Relaxed structures: Al0.1875Ga0.8125As/Al0.6875Ga0.3125As on GaAs(001)

Each layer is strained to the substrate's lattice, and an alloy is one quasirandom cell.

A superlattice of the two layers (Al22As48Ga26), relaxed in r2SCAN:
96
Lattice="7.9917 0 0 0 7.9917 0 0 0 33.9792" pbc="T T T"
Al 0 0 0.704
Ga 3.996 0 0.706
Ga 0 3.996 0.703
Ga 3.996 3.996 0.704
As 1.997 0 2.118
As 5.995 0 2.118
As 1.999 3.996 2.119
As 5.992 3.996 2.119
Ga 2 1.998 3.533
Ga 5.991 1.998 3.533
Ga 2 5.994 3.534
Ga 5.991 5.994 3.533
As 0 1.998 4.949
As 0 5.994 4.949
As 3.996 1.999 4.951
As 3.996 5.993 4.951
Al 0 0 6.358
Ga 3.996 0 6.368
Al 0 3.996 6.357
Ga 3.996 3.996 6.367
As 1.995 0 7.777
As 5.997 0 7.777
As 1.996 3.996 7.775
As 5.996 3.996 7.775
Ga 2.001 2 9.193
Ga 5.991 2 9.193
Ga 2.001 5.992 9.193
Ga 5.991 5.992 9.193
As 0 1.997 10.606
As 3.996 1.998 10.609
As 0 5.995 10.606
As 3.996 5.994 10.609
Al 0 0 12.018
Ga 3.996 0 12.024
Ga 0 3.996 12.017
Ga 3.996 3.996 12.021
As 1.995 0 13.431
As 5.996 0 13.431
As 1.998 3.996 13.434
As 5.993 3.996 13.434
Ga 1.999 1.996 14.847
Ga 5.992 1.996 14.847
Ga 1.999 5.995 14.848
Ga 5.993 5.995 14.848
As 0 1.998 16.265
As 3.996 2.001 16.265
As 0 5.994 16.265
As 3.996 5.99 16.265
Al 0 0 17.675
Ga 3.996 0 17.675
Al 0 3.995 17.676
Al 3.996 3.995 17.683
As 1.996 0 19.097
As 5.995 0 19.097
As 1.997 3.996 19.095
As 5.995 3.995 19.094
Al 1.999 2 20.513
Al 5.993 1.999 20.513
Al 1.999 5.992 20.512
Al 5.992 5.992 20.511
As 0 1.996 21.93
As 3.996 1.995 21.931
As 3.997 5.996 21.929
As 7.99 5.995 21.927
Al 0.002 3.998 23.343
Al 0.001 7.99 23.348
Ga 3.996 3.997 23.351
Al 3.995 7.99 23.351
As 1.997 0.002 24.762
As 5.994 0 24.761
As 1.996 3.993 24.765
As 5.997 3.996 24.764
Al 1.999 1.995 26.181
Ga 5.992 1.996 26.184
Ga 1.999 5.995 26.181
Ga 5.992 5.996 26.182
As 0.003 2 27.599
As 3.993 2 27.6
As 0 5.993 27.601
As 3.996 5.991 27.601
Ga 3.997 0 29.014
Al 7.99 0.001 29.01
Al 3.998 3.994 29.019
Al 7.99 3.995 29.014
As 1.994 0 30.434
As 5.997 -0.001 30.435
As 1.998 3.996 30.431
As 5.994 3.997 30.433
Al 1.998 2 31.849
Al 5.993 2 31.849
Al 1.998 5.992 31.849
Al 5.993 5.993 31.851
As 0 1.995 33.264
As 3.996 1.998 33.263
As 0 5.997 33.264
As 3.995 5.994 33.264
